Relaxed structures from a DFT study of a free-standing 0.55 nm diameter [001] nanowire of TiSi2 (Cmcm); 6 atoms per repeat

They can include metastable forms, forms that only their symmetry keeps from distorting, and reference structures, such as a clean host or a free molecule. Many lattices were held, and may come from another functional.

A wire (4 Si and 2 Ti atoms), relaxed in PBEsol:
6
Lattice="3.5661 0 0 0 14.9 0 0 -7.45 12.9038" pbc="T F F"
Ti 0.898 3.759 5.279
Si 2.683 1.941 5.618
Si 2.679 5.555 5.722
Si 0.898 1.898 7.182
Si 0.894 5.507 7.286
Ti 2.678 3.691 7.624

A wire (4 Si and 2 Ti atoms), relaxed in r2SCAN:
6
Lattice="3.5661 0 0 0 14.9 0 0 -7.45 12.9038" pbc="T F F"
Ti 0.892 3.725 5.291
Si 2.675 1.884 5.679
Si 2.675 5.566 5.679
Si 0.891 1.884 7.225
Si 0.891 5.566 7.225
Ti 2.675 3.725 7.612

A wire (4 Si and 2 Ti atoms, net moment 1.7 μB), relaxed in r2SCAN:
6
Lattice="3.5661 0 0 0 14.9 0 0 -7.45 12.9038" pbc="T F F"
Ti 0.892 3.725 5.297
Si 2.675 1.847 5.685
Si 2.675 5.603 5.685
Si 0.892 1.847 7.219
Si 0.892 5.603 7.219
Ti 2.675 3.725 7.607
